Relaxed structures from a DFT study of these cases:
- Sn on Ga's site with added H near the interface of amorphous Al2O3 on amorphous InGaZnO4
- Sn on Ga's site near the interface of amorphous Al2O3 on amorphous InGaZnO4

They can include metastable forms and reference structures, such as a clean host or a free molecule. Learned potentials proposed many of the starting structures, and made any amorphous part.

A periodic cell (Al52Ga19HIn20O158SnZn20), relaxed in HSE06:
271
Lattice="11 0 0 0 11 0 0 0 25.6374" pbc="T T T"
O 7.574 9.468 0.211
O 0.263 9.913 0.219
Ga 8.306 3.769 0.301
In 2.582 3.964 0.484
O 5.694 7.188 0.616
Zn 6.924 0.233 0.676
Zn 3.543 0.563 0.683
In 9.408 9.089 1.035
Ga 5.684 5.309 1.065
O 8.976 5.349 1.065
In 10.955 6.144 1.142
In 3.581 7.531 1.059
O 1.395 7.722 1.108
O 5.838 3.238 1.164
O 3.833 5.409 1.274
O 3.061 2.227 1.64
O 9.102 2.704 1.595
Zn 0.014 2.897 1.624
O 3.338 9.826 1.592
O 0.388 0.963 1.717
Zn 1.459 9.661 1.814
O 0.938 4.5 2.161
O 5.808 0.317 2.329
O 8.793 10.593 2.443
O 9.661 7.554 2.501
Ga 5.812 2.139 2.572
O 6.383 5.579 2.846
Zn 8.444 5.83 2.925
Ga 10.356 0.307 3.075
O 4.299 7.705 3.06
Ga 2.846 2.051 3.442
Zn 8.872 2.888 3.504
O 0.406 9.746 3.471
In 4.249 9.897 3.483
O 1.057 6.726 3.696
O 7.182 2.093 3.795
O 4.603 2.707 3.881
Ga 10.746 8 3.932
Zn 5.013 4.712 3.994
Ga 1.364 4.887 3.958
In 7.358 10.937 4.098
O 2.898 0.386 4.156
O 9.338 4.58 4.239
Zn 2.877 7.132 4.235
O 1.6 3.029 4.312
In 6.022 7.351 4.28
O 6.019 9.4 4.382
O 10.111 1.48 4.465
O 3.225 5.204 4.581
O 7.911 6.938 4.968
Zn 1.588 10.197 5.043
O 2.958 8.846 5.085
Ga 5.697 2.468 5.505
O 6.211 4.248 5.531
O 8.735 10.116 5.455
Zn 0.151 3.001 5.66
O 10.637 8.189 5.719
O 6.468 0.882 5.859
O 0.897 4.965 5.891
In 8.273 5.046 5.926
O 5.07 6.853 6.125
In 9.747 0.58 6.463
In 2.817 4.188 6.456
O 4.133 2.481 6.599
In 8.657 8.289 6.55
Zn 0.308 6.613 6.685
O 0.776 10.778 6.72
In 3.876 8.342 6.894
Zn 2.732 1.019 7.045
O 9.756 2.653 7.019
O 1.52 2.618 7.155
O 4.064 10.469 7.196
O 9.427 6.358 7.274
Zn 5.751 5.519 7.442
O 1.732 7.745 7.573
In 6.353 10.899 7.626
O 7.008 8.875 7.703
O 7.5 4.537 7.804
Ga 0.763 9.328 7.9
O 8.421 0.489 8.099
O 4.068 4.63 8.122
In 8.113 2.627 8.493
O 6.103 1.965 8.57
Ga 4.421 2.727 8.551
O 10.111 9.021 8.667
In 0.268 2.984 8.786
Zn 8.77 5.615 8.956
O 4.196 8.377 8.961
O 3.242 1.252 9.057
Ga 3.801 10.288 9.077
O 1.949 9.798 9.31
O 6.042 6.219 9.404
O 10.866 1.135 9.637
O 9.535 3.879 9.611
Zn 2.265 7.661 9.551
In 6.387 8.399 9.643
O 5.542 10.541 9.652
O 1.673 3.857 10.032
In 9.261 10.859 10.005
Zn 1.566 0.481 10.148
Ga 4.596 5.303 10.135
O 0.549 6.864 10.347
O 8.521 7.001 10.315
Ga 10.116 7.984 10.318
O 4.541 3.427 10.351
Zn 6.178 1.223 10.513
O 8.076 1.672 10.511
O 3.184 6.414 10.712
O 7.785 9.717 10.867
Ga 2.925 2.977 11.152
O 10.446 9.518 11.331
Zn 7.217 5.922 11.416
In 9.188 2.952 11.609
In 1.244 5.296 11.554
O 2.239 1.37 11.694
O 5.823 8.403 11.722
O 3.392 9.31 11.847
O 5.337 5.776 11.939
Ga 4.266 7.419 11.931
O 5.267 1.191 12.203
O 0.01 3.366 12.345
O 8.144 4.566 12.377
Zn 4.982 10.293 12.355
O 2.802 4.179 12.533
Sn 7.645 8.843 12.734
O 10.215 0.815 12.863
Ga 0.934 1.523 12.937
Ga 10.752 9.914 13.111
Zn 4.348 4.834 13.412
Ga 2.451 9.004 13.369
O 0.466 5.559 13.515
O 3.445 7.297 13.549
O 0.734 8.281 13.487
Ga 5.971 1.985 13.659
O 7.831 2.169 13.723
O 1.409 10.701 13.841
O 6.308 10.097 13.928
O 5.89 3.789 14.015
Al 7.749 4.064 14.026
Al 0.066 3.959 14.118
O 1.03 2.501 14.409
O 9.512 9.92 14.507
Al 0.613 6.908 14.566
H 5.971 7.968 14.627
In 9.278 1.079 14.837
O 9.424 3.788 14.853
O 7.433 5.573 15.03
O 3.098 9.2 15.145
O 5.337 1.368 15.335
O 4.124 5.609 15.4
Al 3.611 7.425 15.384
O 5.626 7.542 15.418
O 10.148 7.143 15.495
Al 1.872 10.378 15.633
Al 6.197 10.814 15.555
O 1.945 6.669 15.657
O 3.082 3.33 15.89
Al 5.819 5.586 15.878
Al 9.813 8.881 15.892
Al 1.415 2.476 16.135
O 0.662 4.24 16.074
Al 2.463 4.984 16.109
Al 8.61 6.431 16.071
O 7.805 0.249 16.19
O 2.201 0.919 16.313
Al 4.612 2.657 16.415
O 8.205 8.201 16.361
O 0.411 9.584 16.371
O 10.521 1.846 16.474
Al 9.817 3.539 16.68
O 5.763 4.007 16.807
O 5.543 9.706 16.777
Al 6.555 8.198 16.987
O 8.084 2.732 17.245
O 8.913 5.086 17.204
O 3.891 7.622 17.311
O 6.664 6.342 17.385
Al 7.295 4.232 17.659
O 2.694 10.1 17.719
Al 7.878 1.071 17.764
Al 4.176 9.275 17.827
O 4.284 1.829 17.923
O 2.492 5.182 17.873
O 1.531 2.539 18.067
Al 0.937 9.53 18.102
Al 2.609 0.973 18.158
Al 2.707 6.836 18.38
O 10.316 3.477 18.507
O 1.343 7.892 18.569
O 6.48 0.477 18.662
O 9.311 0.766 18.747
Al 10.869 1.751 18.654
Al 1.145 4.266 18.671
O 6.755 8.453 18.741
O 10.202 9.058 18.668
O 0.854 0.176 18.829
O 0.109 5.703 18.934
Al 9.455 5.003 19.246
Al 7.202 6.727 19.163
O 8.934 6.778 19.343
Al 10.68 7.401 19.314
O 7.468 4.681 19.354
Al 5.098 1.445 19.481
O 4.55 9.301 19.618
Al 9.469 10.281 19.691
Al 6.371 9.928 19.813
O 3.316 0.828 19.902
O 3.458 6.702 19.971
O 5.94 6.34 20.348
O 0.448 1.897 20.447
O 1.885 4.21 20.36
O 5.964 2.756 20.453
O 7.978 10.157 20.529
Al 0.968 0.179 20.725
Al 4.848 7.728 20.744
Al 6.137 4.577 20.801
O 2.03 9.719 20.846
O 5.551 0.306 20.89
O 9.765 4.666 20.97
O 0.089 7.436 21.037
Al 3.733 10.399 20.961
Al 2.948 5.442 21.083
O 10.423 10.392 21.116
Al 1.3 2.967 21.489
O 6.205 8.742 21.452
O 4.375 4.537 21.646
Al 6.588 1.623 21.818
Al 0.058 5.745 21.835
Al 1.642 8.15 21.783
O 3.616 8.269 21.989
O 1.833 6.27 22.166
Al 7.58 9.593 22.151
O 8.245 2.325 22.254
O 7.171 4.834 22.307
Al 8.848 4.173 22.404
O 1.002 0.461 22.536
O 2.693 2.432 22.507
O 0.463 3.972 22.64
O 3.854 10.909 22.764
Al 4.144 3.334 22.921
Al 10.6 10.24 22.888
O 6.981 0.086 23.006
O 9.054 9.065 22.997
O 5.601 2.357 23.128
O 9.782 5.915 23.102
Al 2.467 0.835 23.314
O 0.759 8.853 23.275
O 5.028 6.459 23.554
Al 4.15 7.927 23.619
Al 6.568 5.76 23.703
Al 5.342 10.841 23.736
Al 9.283 7.449 23.76
Al 8.693 1.718 23.873
O 9.988 0.53 24.18
O 9.311 3.53 24.191
O 7.579 7.161 24.174
O 5.37 9.131 24.233
Al 0.097 3.929 24.326
O 4.066 3.472 24.679
O 2.836 8.06 24.752
O 2.14 0.53 24.971
Al 5.716 2.639 25.025
Al 1.045 8.398 25.008
O 6.694 4.615 25.091
O 5.19 0.809 25.227
O 7.499 1.955 25.181
O 0.997 5.135 25.206
O 10.27 7.663 25.219
Al 6.561 8.22 25.179
O 0.577 2.57 25.326
Al 0.432 0.747 25.495

A periodic cell (Al52Ga19HIn20O158SnZn20), relaxed in HSE06:
271
Lattice="11 0 0 0 11 0 0 0 25.6374" pbc="T T T"
O 7.588 9.47 0.225
O 0.265 9.915 0.229
Ga 8.3 3.749 0.302
In 2.585 3.956 0.49
O 5.703 7.188 0.62
Zn 6.904 0.225 0.669
Zn 3.554 0.553 0.676
O 8.993 5.327 1.047
Ga 5.69 5.308 1.065
In 10.965 6.14 1.137
In 3.587 7.529 1.062
O 1.401 7.719 1.107
In 9.417 9.093 1.06
O 5.854 3.228 1.167
O 3.839 5.404 1.278
O 3.061 2.217 1.631
O 9.069 2.683 1.614
Zn 10.978 2.888 1.622
O 3.344 9.812 1.575
O 0.374 0.96 1.732
Zn 1.469 9.659 1.819
O 0.921 4.473 2.164
O 5.781 0.302 2.303
O 9.67 7.531 2.495
O 8.804 10.561 2.522
Ga 5.811 2.112 2.563
O 6.39 5.573 2.845
Zn 8.445 5.803 2.894
Ga 10.369 0.305 3.116
O 4.325 7.713 3.059
Ga 2.855 2.03 3.431
Zn 8.852 2.844 3.528
O 0.411 9.729 3.468
In 4.276 9.899 3.458
O 1.084 6.713 3.671
O 7.154 2.051 3.824
O 4.608 2.685 3.869
Ga 1.346 4.87 3.948
Ga 10.765 7.971 3.921
Zn 5.003 4.699 3.975
O 2.895 0.359 4.128
O 9.299 4.558 4.22
Zn 2.903 7.12 4.241
In 7.415 10.927 4.199
O 1.637 3.007 4.344
In 6.051 7.368 4.274
O 6.035 9.425 4.4
O 10.094 1.461 4.516
O 3.21 5.186 4.548
O 7.931 6.966 4.98
Zn 1.587 10.174 5.025
O 2.977 8.848 5.077
Ga 5.711 2.417 5.496
O 6.167 4.226 5.529
Zn 0.115 2.912 5.649
O 8.777 10.117 5.586
O 10.694 8.156 5.704
O 0.839 4.905 5.852
In 8.255 5.067 5.9
O 6.601 0.913 5.978
O 5.064 6.847 6.082
In 2.767 4.066 6.351
O 4.104 2.357 6.527
In 8.74 8.273 6.622
In 9.755 0.512 6.685
Zn 0.326 6.565 6.673
O 0.836 10.753 6.742
In 3.907 8.346 6.873
Zn 2.711 0.936 7.046
O 9.752 2.574 7.088
O 1.478 2.556 7.165
Zn 5.642 5.379 7.327
O 9.433 6.32 7.257
O 4.133 10.441 7.263
O 1.799 7.686 7.547
O 7.491 4.503 7.749
O 7.022 8.872 7.718
In 6.382 10.905 7.746
Ga 0.825 9.259 7.869
O 3.967 4.517 8.011
O 8.419 0.456 8.368
In 8.089 2.643 8.489
Ga 4.35 2.702 8.476
O 10.148 8.886 8.493
O 6.055 1.977 8.568
In 0.268 3.013 8.802
Zn 8.637 5.665 8.924
O 3.217 1.226 9.05
O 4.195 8.355 8.958
O 5.949 6.08 9.224
Ga 3.825 10.267 9.151
O 1.952 9.775 9.324
Zn 2.302 7.595 9.518
In 6.302 8.14 9.48
O 9.568 4.023 9.555
O 10.794 1.204 9.741
O 5.557 10.554 9.787
Zn 1.518 0.495 10.077
O 1.67 3.879 10.058
Ga 4.679 5.252 10.242
O 8.436 7.135 10.214
Ga 10.112 8.006 10.18
O 4.541 3.38 10.327
O 0.561 6.903 10.334
In 9.116 0.154 10.48
Zn 6.038 1.542 10.546
O 7.964 2.014 10.57
O 3.24 6.407 10.731
Ga 2.919 2.969 11.156
O 10.274 9.491 11.298
In 9.166 3.339 11.521
In 1.34 5.371 11.547
O 2.197 1.371 11.649
O 6.057 8.215 11.554
O 7.639 10.388 11.707
Zn 7.297 6.351 11.782
O 3.649 9.33 11.828
Ga 4.365 7.465 11.919
O 5.389 5.757 11.955
Zn 5.459 10.287 11.966
O 5.251 1.234 12.258
O 10.976 3.369 12.367
O 2.841 4.182 12.529
O 8.177 4.812 12.501
O 10.235 0.738 12.812
Ga 0.883 1.59 12.866
Sn 7.811 8.915 13.043
Ga 10.841 9.886 13.057
Ga 2.622 9.105 13.325
Zn 4.371 4.855 13.439
O 0.871 8.307 13.379
O 0.51 5.582 13.48
O 3.54 7.349 13.54
Ga 5.999 2.01 13.683
O 7.861 2.238 13.763
O 1.461 10.71 13.8
O 5.909 3.812 14.04
Al 0.085 3.999 14.134
Al 7.759 4.112 14.077
O 6.319 9.889 14.115
O 1.016 2.5 14.384
O 9.512 9.858 14.434
Al 0.678 6.961 14.495
In 9.295 1.092 14.791
H 5.887 8.249 14.761
O 9.443 3.888 14.876
O 7.431 5.606 15.082
O 3.132 9.232 15.15
O 5.387 1.375 15.362
O 4.146 5.64 15.403
O 10.196 7.18 15.426
Al 3.643 7.459 15.385
O 5.638 7.603 15.457
O 1.972 6.695 15.619
Al 1.891 10.405 15.594
Al 6.213 10.813 15.62
O 3.103 3.348 15.869
Al 5.825 5.64 15.918
Al 9.835 8.893 15.893
O 0.697 4.26 16.041
Al 8.682 6.437 16.036
Al 1.43 2.494 16.108
Al 2.481 5.009 16.095
O 7.856 0.255 16.189
O 2.208 0.935 16.301
O 0.417 9.625 16.341
O 10.512 1.87 16.429
Al 4.635 2.683 16.41
O 8.246 8.189 16.38
Al 9.812 3.557 16.68
O 5.768 4.039 16.823
O 5.569 9.726 16.855
Al 6.584 8.204 17.019
O 8.093 2.777 17.239
O 8.938 5.129 17.221
O 3.878 7.64 17.322
O 6.642 6.359 17.436
Al 7.301 4.284 17.665
O 2.703 10.124 17.723
Al 7.91 1.109 17.755
Al 4.173 9.283 17.844
O 4.293 1.851 17.914
O 2.497 5.201 17.86
Al 2.623 0.992 18.146
O 1.537 2.555 18.052
Al 0.947 9.556 18.083
Al 2.704 6.852 18.386
O 10.334 3.496 18.498
O 1.343 7.916 18.554
O 10.208 9.081 18.648
O 6.511 0.519 18.658
O 9.333 0.797 18.748
Al 10.891 1.773 18.672
Al 1.161 4.283 18.669
O 0.864 0.194 18.828
O 6.799 8.473 18.769
O 0.128 5.723 18.938
Al 7.222 6.746 19.193
Al 9.472 5.026 19.251
Al 10.693 7.425 19.317
O 7.489 4.704 19.368
O 8.954 6.798 19.373
Al 5.116 1.472 19.47
O 4.566 9.315 19.628
Al 9.481 10.303 19.684
Al 6.389 9.952 19.811
O 3.33 0.852 19.893
O 3.461 6.718 19.973
O 0.465 1.909 20.45
O 1.901 4.22 20.357
O 5.951 6.358 20.369
O 5.974 2.778 20.451
O 7.994 10.19 20.534
Al 0.984 0.186 20.724
Al 6.149 4.594 20.809
Al 4.858 7.747 20.753
O 2.055 9.734 20.849
O 5.563 0.328 20.88
O 9.787 4.672 20.97
O 0.114 7.454 21.037
Al 3.751 10.431 20.952
Al 2.959 5.456 21.087
O 10.441 10.394 21.108
Al 1.315 2.981 21.492
O 6.215 8.766 21.46
O 4.384 4.551 21.651
Al 6.598 1.641 21.813
Al 0.072 5.759 21.838
Al 1.664 8.162 21.789
O 3.625 8.263 22.002
Al 7.596 9.609 22.149
O 8.257 2.332 22.245
O 1.842 6.274 22.173
O 7.187 4.842 22.311
Al 8.863 4.179 22.403
O 1.011 0.47 22.533
O 2.705 2.438 22.509
O 0.475 3.976 22.646
O 3.866 10.919 22.758
Al 4.152 3.346 22.924
Al 10.613 10.246 22.884
O 6.992 0.099 23.005
O 9.066 9.07 22.993
O 5.613 2.375 23.124
O 9.794 5.926 23.101
Al 2.475 0.84 23.315
O 0.773 8.863 23.279
O 5.041 6.459 23.568
Al 4.161 7.926 23.63
Al 6.582 5.763 23.709
Al 5.352 10.84 23.728
Al 9.293 7.457 23.764
Al 8.697 1.715 23.864
O 9.995 0.53 24.176
O 9.316 3.53 24.187
O 7.591 7.165 24.182
O 5.381 9.135 24.24
Al 0.101 3.925 24.33
O 4.071 3.473 24.683
O 2.843 8.059 24.755
O 2.14 0.531 24.97
Al 5.722 2.643 25.021
Al 1.052 8.402 25.011
O 6.695 4.613 25.094
O 5.194 0.813 25.212
O 7.504 1.955 25.173
O 1.009 5.127 25.21
O 10.278 7.669 25.223
Al 6.573 8.223 25.186
O 0.566 2.565 25.336
Al 0.433 0.745 25.503

A periodic cell (Al52Ga20In20O158Zn20), relaxed in r2SCAN:
270
Lattice="11 0 0 0 11 0 0 0 25.6374" pbc="T T T"
O 7.575 9.476 0.226
O 0.282 9.925 0.242
Ga 8.301 3.763 0.308
In 2.58 3.966 0.482
O 5.714 7.184 0.644
Zn 6.924 0.241 0.678
Zn 3.54 0.561 0.688
Ga 5.701 5.303 1.075
O 8.973 5.35 1.067
In 3.593 7.53 1.075
O 1.404 7.729 1.122
In 9.419 9.102 1.057
O 5.854 3.233 1.167
In 10.958 6.154 1.151
O 3.846 5.4 1.309
O 3.086 2.226 1.642
O 9.102 2.689 1.598
Zn 0.012 2.91 1.642
O 3.356 9.823 1.594
O 0.409 0.984 1.739
Zn 1.479 9.655 1.835
O 0.949 4.503 2.172
O 5.825 0.307 2.349
O 9.676 7.551 2.532
O 8.819 10.602 2.48
Ga 5.83 2.138 2.581
O 6.425 5.575 2.855
Zn 8.472 5.83 2.932
Ga 10.387 0.322 3.105
O 4.342 7.721 3.085
Ga 2.869 2.067 3.446
Zn 8.893 2.907 3.51
O 0.433 9.753 3.492
In 4.299 9.914 3.485
O 1.1 6.751 3.704
O 7.209 2.103 3.798
O 4.627 2.722 3.893
Zn 5.04 4.734 3.997
Ga 1.387 4.908 3.962
Ga 10.767 8.003 3.966
In 7.405 10.951 4.143
O 2.934 0.403 4.165
O 9.388 4.591 4.242
O 1.641 3.049 4.343
Zn 2.913 7.165 4.276
In 6.083 7.362 4.291
O 10.135 1.501 4.498
O 6.049 9.423 4.469
O 3.257 5.234 4.585
O 7.978 6.973 5.004
Zn 1.63 10.216 5.035
O 3.013 8.88 5.12
Ga 5.727 2.483 5.517
O 6.245 4.263 5.526
O 8.791 10.126 5.511
Zn 0.162 3.02 5.662
O 10.724 8.211 5.76
O 6.568 0.937 5.917
O 0.904 4.977 5.893
In 8.306 5.059 5.942
O 5.13 6.859 6.147
In 9.793 0.604 6.523
In 2.841 4.204 6.452
O 4.142 2.475 6.603
In 8.738 8.317 6.645
Zn 0.354 6.611 6.719
O 0.873 10.824 6.733
In 3.975 8.373 6.922
O 9.749 2.704 7.028
Zn 2.728 1.02 7.064
O 1.525 2.646 7.185
O 9.472 6.348 7.312
O 4.163 10.5 7.252
Zn 5.767 5.571 7.487
O 1.831 7.728 7.567
In 6.376 10.905 7.669
O 7.473 4.58 7.825
O 7.062 8.899 7.813
Ga 0.843 9.308 7.842
O 4.091 4.654 8.136
O 8.443 0.507 8.167
In 8.09 2.664 8.478
O 10.149 9.016 8.526
O 6.083 1.955 8.589
Ga 4.407 2.745 8.552
In 0.263 3.086 8.8
Zn 8.673 5.697 8.991
O 4.282 8.402 9.015
O 3.249 1.249 9.077
Ga 3.859 10.3 9.137
O 1.994 9.794 9.304
O 6.079 6.252 9.468
Zn 2.379 7.676 9.544
O 10.851 1.217 9.631
O 9.507 3.98 9.6
In 6.516 8.43 9.79
O 5.576 10.541 9.826
Zn 1.532 0.487 10.079
O 1.676 3.896 10.083
In 9.247 10.981 10.099
Ga 4.638 5.296 10.182
Ga 10.188 8.032 10.188
O 0.619 6.914 10.283
O 8.541 7.16 10.272
O 4.517 3.412 10.361
Zn 6.123 1.326 10.55
O 8.02 1.779 10.526
O 3.257 6.464 10.765
O 7.828 9.871 11.105
Ga 2.901 2.935 11.187
O 10.581 9.589 11.156
In 9.092 3.161 11.556
In 1.398 5.431 11.553
Zn 7.213 6.174 11.596
O 2.188 1.31 11.683
O 3.647 9.215 11.913
O 5.318 5.661 11.979
O 6.322 8.036 12.023
Ga 4.486 7.384 12.075
O 5.125 1.385 12.214
O 10.92 3.159 12.369
O 8.193 4.783 12.438
Zn 4.806 10.559 12.463
O 2.753 4.118 12.583
Ga 7.5 9.351 12.828
Ga 0.83 1.419 12.904
Ga 10.694 9.761 12.987
O 10.12 0.601 13.06
Ga 2.454 8.888 13.323
O 0.426 5.485 13.446
O 0.708 8.173 13.398
Zn 4.266 4.82 13.472
O 3.398 7.194 13.522
O 7.788 2.262 13.573
Ga 5.936 2.08 13.675
O 1.396 10.58 13.716
O 9.095 9.255 13.925
O 6.288 10.31 13.856
Al 7.729 4.136 14.021
Al 0.073 3.88 14.074
O 5.881 3.864 14.05
O 0.966 2.379 14.404
Al 0.568 6.821 14.545
In 9.245 1.361 14.84
O 9.414 3.677 14.843
O 7.46 5.548 15.074
O 3.055 9.152 15.096
O 5.356 1.424 15.346
O 4.058 5.531 15.383
Al 3.681 7.389 15.377
O 10.086 7.061 15.456
O 5.563 7.438 15.461
Al 1.809 10.335 15.538
O 1.918 6.653 15.62
Al 9.642 8.798 15.604
Al 6.186 10.859 15.56
Al 5.783 5.647 15.835
O 3.038 3.292 15.868
O 0.634 4.216 15.998
O 7.872 0.243 16.093
Al 1.403 2.44 16.118
Al 2.428 4.967 16.086
Al 8.542 6.436 16.168
O 0.19 9.626 16.169
O 2.151 0.864 16.254
O 8.143 8.226 16.322
Al 4.589 2.697 16.428
O 10.519 1.854 16.533
Al 9.849 3.571 16.703
O 5.466 9.738 16.713
O 5.714 4.047 16.828
Al 6.444 8.169 16.85
O 8.059 2.746 17.176
O 8.969 5.076 17.233
O 3.825 7.601 17.326
O 6.794 6.282 17.384
Al 7.276 4.272 17.635
O 2.587 10.039 17.635
Al 7.882 1.081 17.717
Al 4.103 9.262 17.782
O 4.242 1.793 17.888
O 2.436 5.159 17.853
O 1.526 2.515 18.042
Al 0.787 9.517 17.972
Al 2.561 0.925 18.114
Al 2.617 6.827 18.355
O 10.324 3.472 18.525
O 1.24 7.886 18.454
O 6.467 0.475 18.585
Al 10.851 1.736 18.627
O 6.684 8.453 18.642
O 9.274 0.786 18.748
Al 1.137 4.237 18.71
O 10.138 9.062 18.669
O 0.803 0.145 18.778
O 0.108 5.688 19.004
Al 7.184 6.774 19.131
Al 9.431 4.988 19.262
Al 10.645 7.406 19.311
Al 5.072 1.435 19.442
O 7.484 4.624 19.361
O 8.91 6.777 19.358
O 4.502 9.295 19.576
Al 6.34 9.911 19.74
Al 9.434 10.294 19.682
O 3.268 0.796 19.864
O 3.374 6.705 19.953
O 5.896 6.321 20.274
O 0.448 1.875 20.42
O 5.931 2.735 20.436
O 1.899 4.165 20.368
O 7.935 10.138 20.493
Al 0.957 0.153 20.692
Al 4.801 7.71 20.692
O 5.524 0.285 20.832
Al 6.137 4.566 20.761
O 2.015 9.696 20.842
Al 3.716 10.389 20.935
O 9.748 4.653 20.985
O 0.076 7.447 21.036
Al 2.929 5.429 21.081
O 10.393 10.403 21.108
O 6.179 8.698 21.403
Al 1.293 2.926 21.496
O 4.374 4.546 21.637
Al 6.565 1.599 21.799
Al 0.04 5.74 21.829
Al 1.632 8.137 21.783
O 3.606 8.233 21.985
Al 7.547 9.561 22.115
O 1.81 6.249 22.172
O 8.229 2.305 22.252
O 7.156 4.833 22.288
Al 8.822 4.147 22.401
O 1 0.46 22.517
O 2.705 2.416 22.502
O 0.459 3.943 22.641
O 3.852 10.886 22.75
Al 4.143 3.34 22.914
Al 10.587 10.241 22.876
O 6.942 0.057 22.97
O 9.032 9.059 22.981
O 5.598 2.353 23.12
O 9.79 5.912 23.122
Al 2.467 0.82 23.303
O 0.75 8.856 23.279
O 5.009 6.423 23.594
Al 4.145 7.901 23.616
Al 6.564 5.749 23.697
Al 5.327 10.814 23.743
Al 9.28 7.45 23.763
Al 8.697 1.711 23.875
O 9.993 0.524 24.188
O 9.302 3.52 24.192
O 7.573 7.152 24.177
O 5.37 9.105 24.234
Al 0.09 3.941 24.326
O 4.069 3.474 24.68
O 2.835 8.061 24.755
O 2.144 0.535 24.969
Al 5.714 2.633 25.018
Al 1.049 8.406 25.012
O 6.701 4.599 25.083
O 5.184 0.798 25.229
O 7.495 1.931 25.181
O 0.996 5.155 25.202
O 10.264 7.677 25.231
Al 6.57 8.216 25.193
O 0.578 2.584 25.341
Al 0.44 0.756 25.509
